Relaxed structures from a DFT study of these cases:
- bis(dimethylamino)dimethylsilane adsorbed on amorphous MoO3 with 4.1 OH per nm² (a model of molybdenum's native oxide)
- the reaction SiMe2(NMe2)2 → SiC6H18N2(H)* (in which the surface's O-H bond parts, with what it took from the surface in brackets; SiMe2(NMe2)2 = bis(dimethylamino)dimethylsilane) on amorphous MoO3 with 4.1 OH per nm² (a model of molybdenum's native oxide)
- the reaction SiMe2(NMe2)2 → SiMe2(NMe2)* + NMe2* (SiMe2(NMe2)2 = bis(dimethylamino)dimethylsilane) on amorphous MoO3 with 4.1 OH per nm² (a model of molybdenum's native oxide)
- the reaction O-H* + SiMe2(NMe2)2 → O-SiMe2(NMe2)* + HNMe2 (SiMe2(NMe2)2 = bis(dimethylamino)dimethylsilane) on amorphous MoO3 with 4.1 OH per nm² (a model of molybdenum's native oxide)

They can include metastable forms and reference structures, such as a clean host or a free molecule. Learned potentials proposed many of the starting structures, and made any amorphous part.

A slab (C6H24Mo24N2O75Si), relaxed in r2SCAN+rVV10 with the first 43 atoms held:
132
Lattice="13 0 0 -6.5 11.2583 0 0 0 35" pbc="T T F"
O -2.15 4.494 6
O -0.95 9.185 7.229
O 8.567 1.091 7.396
Mo -2.117 4.834 7.626
O -1.539 6.527 7.747
O 6.435 5.624 7.984
O 9.152 5.327 8.115
O -0.499 4.086 8.322
O 10.257 3.019 8.43
O 5.812 8.746 8.506
O 2.169 2.164 8.592
O 3.189 4.625 8.637
Mo -1.074 8.255 8.609
O 0.763 7.199 8.722
Mo 8.962 1.84 8.828
O 2.924 8.847 8.979
O 7.749 3.328 9.081
Mo 7.602 5.463 9.164
O -2.623 8.65 9.317
O 4.824 2.537 9.488
Mo 2.947 3.269 9.6
O 0.022 9.267 9.84
O 9.829 0.616 9.915
O -0.38 1.605 9.937
O 7.693 7.056 9.885
Mo 1.635 8.255 9.87
Mo -0.29 3.282 9.985
O -5.095 9.765 10.029
O 7.378 1.193 10.089
Mo 6.277 8.704 10.109
O -2.503 11.09 10.23
Mo 6.331 2.698 10.397
O 1.331 3.843 10.587
O 6.424 4.612 10.554
O -1.199 6.78 10.633
O 5.244 7.024 10.683
O 5.21 9.742 10.908
Mo -3.538 9.984 10.949
O 9.081 5.018 10.977
O -1.529 3.874 11.064
O 2.178 7.141 11.236
O 3.85 4.557 11.278
O 2.118 9.838 11.312
O 3.038 2.052 11.441
Mo 9.015 0.253 11.619
O 9.058 2.439 11.657
Mo 4.914 5.757 11.895
O -2.68 8.612 12
O 5.962 2.438 12.052
Mo 9.665 4.01 12.258
Mo -1.502 7.241 12.253
O -4.086 10.9 12.345
O 7.172 8.308 12.391
O 10.309 0.206 12.669
O 7.528 0.517 12.838
O 0.146 7.741 12.78
O 0.842 2.026 13.015
O -2.164 5.762 12.96
Mo 2.741 1.715 13.123
O 6.11 5.167 13.104
O 3.899 6.679 13.085
Mo 1.968 7.041 13.209
O 11.078 3.048 13.457
O 4.539 0.745 13.622
O 8.573 4.358 13.566
O 1.453 5.55 13.79
O 3.302 3.114 13.864
Mo 6.274 1.172 13.981
Mo 7.125 8.378 14.127
Mo -0.555 2.215 14.24
O -1.912 8.004 14.529
O 2.155 8.139 14.517
O 6.549 2.842 14.62
H -2.341 5.439 14.727
O 5.695 9.23 14.694
O 7.277 6.71 14.85
O -4.477 9.173 14.819
O 11.904 0.68 14.913
O 2.132 0.791 14.896
Mo 6.834 4.735 14.949
H -2.258 10.811 14.96
H 2.821 9.419 15.082
O 6.572 0.225 15.334
O 3.302 10.241 15.409
O -0.011 3.139 15.538
O -2.281 4.877 15.517
O 5.418 4.957 15.815
O -2.476 10.463 15.851
H 8.598 6.847 15.998
H 2.002 4.966 16.119
Mo -2.484 8.459 16.093
O 8.076 4.567 16.182
Mo 4.871 10.405 16.302
Mo -4.397 11.15 16.439
O -3.6 6.951 16.559
O -6.115 10.73 16.657
H 1.501 7.362 16.863
O -1.21 8.198 17.144
C 2.141 4.746 17.183
Mo 9.992 4.669 17.213
H 1.908 3.695 17.341
O 4.933 9.04 17.274
H 10.621 1.372 17.366
O 10.002 2.981 17.397
H 3.198 4.905 17.424
O 10.899 0.435 17.514
O -3.832 9.442 17.454
O 2.433 1.047 17.609
H -4.554 8.913 17.81
C 1.664 7.005 17.887
N 1.314 5.601 18.023
O -1.522 5.298 18.061
H 2.723 7.155 18.128
H -0.003 2.684 18.219
H 7.731 3.338 18.622
H 6.738 4.806 18.576
H 1.067 7.625 18.554
N 8.822 5.131 18.718
Si -0.048 5.064 18.88
C 7.634 4.348 19.013
H 7.959 7.039 19
C 0.029 3.233 19.163
H -3.265 6.963 19.176
C 8.803 6.428 19.353
H 0.945 2.943 19.681
H -0.823 2.907 19.765
H 7.496 4.299 20.098
H -0.54 7.114 20.178
C -0.315 6.073 20.418
H 8.672 6.297 20.434
H -1.162 5.675 20.982
H 0.563 6.057 21.066

A slab (C6H24Mo24N2O75Si), relaxed in r2SCAN+rVV10 with the first 43 atoms held:
132
Lattice="13 0 0 -6.5 11.2583 0 0 0 35" pbc="T T F"
O -2.15 4.494 6
O -0.95 9.185 7.228
O 8.567 1.091 7.396
Mo -2.117 4.834 7.626
O -1.539 6.527 7.747
O 6.435 5.624 7.984
O 9.152 5.327 8.115
O -0.499 4.086 8.322
O 10.257 3.019 8.43
O 5.812 8.746 8.506
O 2.169 2.164 8.592
O 3.189 4.625 8.637
Mo -1.074 8.255 8.609
O 0.763 7.199 8.722
Mo 8.962 1.84 8.828
O 2.924 8.847 8.979
O 7.749 3.328 9.081
Mo 7.602 5.463 9.164
O -2.623 8.65 9.317
O 4.824 2.537 9.488
Mo 2.947 3.269 9.6
O 0.022 9.267 9.84
O 9.829 0.616 9.915
O -0.38 1.605 9.936
O 7.693 7.056 9.885
Mo 1.635 8.255 9.87
Mo -0.29 3.282 9.985
O -5.095 9.765 10.029
O 7.378 1.193 10.089
Mo 6.277 8.704 10.109
O -2.503 11.09 10.23
Mo 6.331 2.698 10.397
O 1.331 3.843 10.587
O 6.424 4.612 10.554
O -1.199 6.78 10.633
O 5.244 7.024 10.683
O 5.21 9.742 10.908
Mo -3.538 9.984 10.949
O 9.081 5.018 10.977
O -1.529 3.874 11.064
O 2.178 7.141 11.236
O 3.85 4.557 11.278
O 2.118 9.838 11.312
O 3.043 2.056 11.459
Mo 9.027 0.25 11.618
O 9.084 2.451 11.698
Mo 4.915 5.758 11.882
O -2.705 8.597 11.976
O 5.966 2.435 12.053
Mo 9.677 4.039 12.274
Mo -1.505 7.236 12.258
O -4.089 10.902 12.348
O 7.113 8.269 12.368
O 10.329 0.202 12.658
O 7.537 0.511 12.831
O 0.161 7.721 12.782
O -2.145 5.756 12.939
O 0.847 2.04 13.006
Mo 2.749 1.69 13.134
O 6.144 5.138 13.073
O 3.916 6.659 13.085
Mo 1.96 7.036 13.215
O 11.109 3.111 13.503
O 4.542 0.725 13.623
O 8.611 4.382 13.613
O 1.48 5.539 13.815
O 3.313 3.076 13.901
Mo 6.281 1.136 13.983
Mo 7.047 8.368 14.103
Mo -0.517 2.271 14.243
O -1.902 8.042 14.453
O 2.185 8.132 14.516
O 6.58 2.8 14.636
O 5.616 9.234 14.655
O -4.54 9.159 14.763
O 11.955 0.735 14.895
O 2.105 0.759 14.91
Mo 6.753 4.72 14.876
O 7.169 6.712 14.859
H 2.795 9.5 15.001
H -2.275 10.753 14.969
O 6.575 0.148 15.309
O 3.259 10.343 15.287
O 0.073 3.235 15.518
O 5.302 4.919 15.668
O -2.513 10.394 15.85
H -0.847 4.686 15.856
H 8.504 6.853 15.925
O -1.577 5.318 16.041
Mo -2.485 8.379 16.039
O 8.033 4.626 16.22
Mo 4.801 10.438 16.247
H 2.73 5.563 16.258
O -3.623 6.844 16.383
Mo -4.457 11.039 16.409
O 10.229 2.923 16.594
O 6.82 10.623 16.613
Mo 9.873 4.596 16.796
H 5.631 1.899 16.917
H 4.191 2.951 16.949
H 3.82 6.799 16.912
H 10.661 1.466 17.098
O -1.201 8.123 17.069
C 3.023 6.104 17.168
H 6.118 6.71 17.346
O 4.718 9.102 17.252
O 10.866 0.529 17.394
O -3.885 9.3 17.378
H 2.155 6.687 17.502
O 2.346 0.879 17.637
C 4.983 2.509 17.554
H 1.985 3.727 17.754
H -4.581 8.756 17.765
H 7.609 2.569 18.037
N 5.763 3.537 18.201
N 3.443 5.185 18.207
H 4.514 1.824 18.276
C 6.139 6.458 18.407
O 9.873 4.872 18.457
C 2.377 4.287 18.612
H 7.168 6.204 18.681
C 6.976 3.037 18.803
Si 5.036 5.013 18.824
H 5.837 7.342 18.971
H 1.542 4.848 19.051
H 2.727 3.562 19.348
H 7.549 3.843 19.263
H 6.779 2.272 19.569
C 4.97 4.838 20.688
H 4.392 3.967 21
H 5.976 4.729 21.099
H 4.517 5.725 21.136

A slab (C6H24Mo24N2O75Si), relaxed in r2SCAN+rVV10 with the first 43 atoms held:
132
Lattice="13 0 0 -6.5 11.2583 0 0 0 35" pbc="T T F"
O -2.15 4.494 6
O -0.95 9.185 7.229
O 8.567 1.091 7.396
Mo -2.117 4.834 7.626
O -1.539 6.527 7.747
O 6.435 5.624 7.984
O 9.152 5.327 8.115
O -0.499 4.086 8.322
O 10.257 3.019 8.43
O 5.812 8.746 8.506
O 2.169 2.164 8.592
O 3.189 4.625 8.637
Mo -1.074 8.255 8.609
O 0.763 7.199 8.722
Mo 8.962 1.84 8.828
O 2.924 8.847 8.979
O 7.749 3.328 9.081
Mo 7.602 5.463 9.164
O -2.623 8.65 9.317
O 4.824 2.537 9.488
Mo 2.947 3.269 9.6
O 0.022 9.267 9.84
O 9.829 0.616 9.915
O -0.38 1.605 9.937
O 7.693 7.056 9.885
Mo 1.635 8.255 9.87
Mo -0.29 3.282 9.985
O -5.095 9.765 10.029
O 7.378 1.193 10.089
Mo 6.277 8.704 10.109
O -2.503 11.09 10.23
Mo 6.331 2.698 10.397
O 1.331 3.843 10.587
O 6.424 4.612 10.554
O -1.199 6.78 10.633
O 5.244 7.024 10.683
O 5.21 9.742 10.908
Mo -3.538 9.984 10.949
O 9.081 5.018 10.977
O -1.529 3.874 11.064
O 2.178 7.141 11.236
O 3.85 4.557 11.278
O 2.118 9.838 11.312
O 3.028 2.052 11.465
Mo 9.04 0.247 11.623
O 9.093 2.448 11.711
Mo 4.908 5.762 11.884
O -2.723 8.579 11.966
O 5.988 2.456 12.06
Mo 9.675 4.044 12.28
Mo -1.511 7.234 12.261
O 7.073 8.218 12.342
O -4.092 10.898 12.344
O 10.342 0.184 12.662
O 0.163 7.743 12.762
O 7.563 0.514 12.851
O -2.134 5.741 12.933
O 0.859 2.072 13.047
O 6.121 5.128 13.105
O 3.915 6.67 13.07
Mo 2.757 1.688 13.155
Mo 1.945 7.071 13.21
O 4.607 0.714 13.536
O 11.106 3.124 13.518
O 8.609 4.397 13.617
O 1.482 5.584 13.845
O 3.374 3.065 13.895
Mo 6.298 1.172 13.969
Mo 7.045 8.358 14.074
Mo -0.518 2.291 14.263
O -1.878 7.983 14.409
O 2.21 8.193 14.48
O 6.565 2.862 14.623
O -4.513 9.137 14.649
O 5.645 9.268 14.638
H -2.222 10.672 14.741
O 2.221 0.723 14.881
O 11.949 0.754 14.898
Mo 6.732 4.744 14.905
O 7.14 6.715 14.872
H 2.865 9.499 15.037
O 6.582 0.252 15.342
O 3.333 10.314 15.389
O 0.045 3.24 15.565
O -2.408 10.347 15.644
O 5.317 4.926 15.764
H -0.809 4.616 15.995
H 8.51 6.846 16.002
Mo -2.458 8.363 16.002
O 8 4.621 16.225
O -1.509 5.278 16.221
O -3.569 6.757 16.321
Mo 4.916 10.428 16.277
Mo -4.32 10.934 16.376
O 10.161 2.938 16.606
O -6.094 10.659 16.552
Mo 9.868 4.612 16.835
H 10.713 1.422 17.128
O -1.171 8.144 17.057
O -3.799 9.251 17.18
O 4.895 9.094 17.296
O 10.982 0.522 17.449
O 2.564 0.726 17.638
O 9.803 4.85 18.51
H 7.212 8.096 18.584
H -3.322 8.963 18.744
H 6.253 10.152 19.146
H 0.5 0.495 19.161
H -1.384 7.703 19.331
H -1.342 10.082 19.378
H 7.758 6.741 19.573
C 7.296 7.731 19.61
H -2.851 6.805 19.739
H -2.818 11.013 19.714
N -3.056 8.919 19.76
C 6.612 10.948 19.793
H 6.283 7.614 20.002
C -2.255 7.683 19.981
C -2.238 10.137 19.996
H 12.258 0.078 20.358
Si -4.714 8.89 20.649
N -5.367 10.45 20.707
H -1.942 7.647 21.024
H -1.954 10.189 21.047
H 2.045 1.056 21.098
C 1.593 0.212 21.632
H 0.754 0.603 22.22
H -4.025 7.209 22.328
C -4.279 8.27 22.349
H -4.168 11.071 22.327
H -3.443 8.802 22.807
H 7.856 8.393 23.004
